Relaxed surfaces of SnMgIr (Fddd)

Miller indices refer to the conventional cell with roughly a = 5.3 Å, b = 9.8 Å, c = 17.4 Å. A slab's termination, or an adsorbate's site, needn't be the most stable one. Unless it was free, the lattice is the bulk crystal's, which may come from another functional.

A (011) slab (8 Ir, 8 Mg and 8 Sn atoms), relaxed in r2SCAN:
24
Lattice="5.3748 0 0 0 10.0646 0 0 0 21.2485" pbc="T T F"
Mg 1.831 2.348 7.207
Mg 0.856 7.38 7.207
Sn 4.55 4.437 7.433
Sn 3.512 9.47 7.433
Ir 4.406 1.816 7.712
Ir 3.656 6.848 7.712
Sn 0.636 0.507 9.335
Sn 2.051 5.539 9.335
Ir 0.611 3.333 9.453
Ir 2.077 8.365 9.453
Mg 3.277 2.753 9.882
Mg 4.786 7.786 9.882
Mg 4.786 4.868 11.366
Mg 3.277 9.901 11.366
Ir 2.077 4.289 11.796
Ir 0.611 9.322 11.796
Sn 0.636 2.083 11.914
Sn 2.051 7.115 11.914
Ir 4.406 0.774 13.536
Ir 3.656 5.806 13.536
Sn 3.512 3.185 13.816
Sn 4.55 8.217 13.816
Mg 1.831 0.242 14.042
Mg 0.856 5.274 14.042

A (011) slab with H added as an adsorbate (1 H, 16 Ir, 16 Mg and 16 Sn atoms), relaxed in r2SCAN with the first 24 atoms held:
49
Lattice="-10.7495 0 0 -5.3748 -10.0646 0 0 0 21.2485" pbc="T T F"
Mg -14.293 -7.717 5.957
Mg -8.919 -7.717 5.957
Mg -9.893 -2.685 5.957
Mg -4.518 -2.685 5.957
Sn -11.574 -5.627 6.183
Sn -6.199 -5.627 6.183
Sn -7.238 -0.595 6.183
Sn -1.863 -0.595 6.183
Ir -11.718 -8.249 6.462
Ir -6.343 -8.249 6.462
Ir -7.094 -3.216 6.462
Ir -1.719 -3.216 6.462
Sn -15.488 -9.558 8.085
Sn -10.113 -9.558 8.085
Sn -8.699 -4.525 8.085
Sn -3.324 -4.525 8.085
Ir -10.139 -6.732 8.203
Ir -4.764 -6.732 8.203
Ir -8.673 -1.7 8.203
Ir -3.298 -1.7 8.203
Mg -12.848 -7.311 8.632
Mg -7.473 -7.311 8.632
Mg -11.339 -2.279 8.632
Mg -5.964 -2.279 8.632
Mg -11.342 -5.207 10.107
Mg -5.946 -5.179 10.085
Mg -7.457 -0.159 10.119
Mg -2.094 -0.183 10.136
Ir -8.664 -5.768 10.532
Ir -10.14 -0.689 10.55
Ir -4.751 -0.747 10.54
Ir -3.299 -5.796 10.552
Sn -10.1 -7.98 10.663
Sn -4.737 -7.997 10.682
Sn -3.322 -2.962 10.661
Sn -8.694 -2.931 10.66
Ir -11.685 -9.292 12.298
Ir -12.463 -4.282 12.278
Ir -7.079 -4.238 12.268
Ir -6.363 -9.352 12.42
Sn -7.14 -6.84 12.457
Sn -11.494 -1.917 12.51
Sn -12.604 -6.893 12.57
Sn -6.185 -1.843 12.57
Mg -8.951 -9.873 12.76
Mg -14.246 -9.832 12.813
Mg -9.878 -4.819 12.773
Mg -4.509 -4.786 12.786
H -7.092 -9.463 13.866

A (011) slab with S added as an adsorbate (16 Ir, 16 Mg, 1 S and 16 Sn atoms), relaxed in r2SCAN with the first 24 atoms held:
49
Lattice="-10.7495 0 0 -5.3748 -10.0646 0 0 0 21.2485" pbc="T T F"
Mg -14.293 -7.717 5.957
Mg -8.919 -7.717 5.957
Mg -9.893 -2.685 5.957
Mg -4.518 -2.685 5.957
Sn -11.574 -5.627 6.183
Sn -6.199 -5.627 6.183
Sn -7.238 -0.595 6.183
Sn -1.863 -0.595 6.183
Ir -11.718 -8.249 6.462
Ir -6.343 -8.249 6.462
Ir -7.094 -3.216 6.462
Ir -1.719 -3.216 6.462
Sn -15.488 -9.558 8.085
Sn -10.113 -9.558 8.085
Sn -8.699 -4.525 8.085
Sn -3.324 -4.525 8.085
Ir -10.139 -6.732 8.203
Ir -4.764 -6.732 8.203
Ir -8.673 -1.7 8.203
Ir -3.298 -1.7 8.203
Mg -12.848 -7.311 8.632
Mg -7.473 -7.311 8.632
Mg -11.339 -2.279 8.632
Mg -5.964 -2.279 8.632
Mg -11.346 -5.2 10.088
Mg -7.467 -0.153 10.102
Mg -2.095 -0.173 10.116
Mg -5.971 -5.203 10.208
Ir -8.675 -5.769 10.531
Ir -4.751 -0.756 10.545
Ir -10.128 -0.742 10.545
Ir -3.324 -5.771 10.552
Sn -10.113 -7.993 10.657
Sn -4.738 -7.984 10.672
Sn -8.709 -2.957 10.659
Sn -3.331 -2.967 10.668
Ir -11.728 -9.265 12.283
Ir -6.341 -9.304 12.289
Ir -12.412 -4.249 12.258
Ir -7.213 -4.259 12.378
Sn -12.593 -6.866 12.539
Sn -7.334 -6.937 12.543
Sn -6.23 -1.792 12.543
Sn -11.549 -1.848 12.573
Mg -8.916 -9.876 12.786
Mg -14.291 -9.821 12.804
Mg -9.891 -4.824 12.812
Mg -4.272 -4.834 12.901
S -5.831 -3.62 14.258

A (011) slab with S added as an adsorbate (16 Ir, 16 Mg, 1 S and 16 Sn atoms), relaxed in r2SCAN with the first 24 atoms held:
49
Lattice="-10.7495 0 0 -5.3748 -10.0646 0 0 0 21.2485" pbc="T T F"
Mg -14.293 -7.717 5.957
Mg -8.919 -7.717 5.957
Mg -9.893 -2.685 5.957
Mg -4.518 -2.685 5.957
Sn -11.574 -5.627 6.183
Sn -6.199 -5.627 6.183
Sn -7.238 -0.595 6.183
Sn -1.863 -0.595 6.183
Ir -11.718 -8.249 6.462
Ir -6.343 -8.249 6.462
Ir -7.094 -3.216 6.462
Ir -1.719 -3.216 6.462
Sn -15.488 -9.558 8.085
Sn -10.113 -9.558 8.085
Sn -8.699 -4.525 8.085
Sn -3.324 -4.525 8.085
Ir -10.139 -6.732 8.203
Ir -4.764 -6.732 8.203
Ir -8.673 -1.7 8.203
Ir -3.298 -1.7 8.203
Mg -12.848 -7.311 8.632
Mg -7.473 -7.311 8.632
Mg -11.339 -2.279 8.632
Mg -5.964 -2.279 8.632
Mg -5.969 -5.187 10.123
Mg -11.308 -5.209 10.15
Mg -7.459 -0.198 10.167
Mg -2.104 -0.173 10.183
Ir -3.327 -5.749 10.488
Ir -10.106 -0.784 10.547
Sn -10.059 -8.005 10.618
Sn -4.724 -8.001 10.644
Ir -8.657 -5.786 10.574
Ir -4.766 -0.702 10.584
Sn -8.747 -3.023 10.728
Sn -3.312 -2.937 10.665
Ir -6.253 -9.33 12.296
Ir -12.49 -4.319 12.29
Ir -7.046 -4.281 12.295
Ir -11.55 -9.248 12.432
Sn -12.807 -6.943 12.487
Sn -7.197 -6.918 12.588
Sn -11.551 -1.91 12.572
Sn -6.15 -1.862 12.584
Mg -14.218 -9.826 12.781
Mg -4.492 -4.767 12.813
Mg -8.795 -9.638 13.026
Mg -10.072 -5.52 12.98
S -10.218 -7.89 14.018
